Relaxed crystal structures

LiBO2 (P3121), relaxed in r2SCAN:
{"group": "P3_121", "cell": {"a": 4.436, "c": 4.953}, "sites": [["Li", "3a", 0.3303, 0, "1/3"], ["B", "3b", 0.4491, 0, "5/6"], ["O", "6c", 0.1253, 0.7169, 0.9439]]}

LiBO2 (R32), relaxed in r2SCAN:
{"group": "R32", "cell": {"a": 6.966, "c": 7.263}, "sites": [["Li", "9e", 0.7608, 0, 0.5], ["B", "9d", 0.218, 0, 0], ["O", "9d", 0.7997, 0, 0], ["O", "9e", 0.3101, 0, 0.5]]}
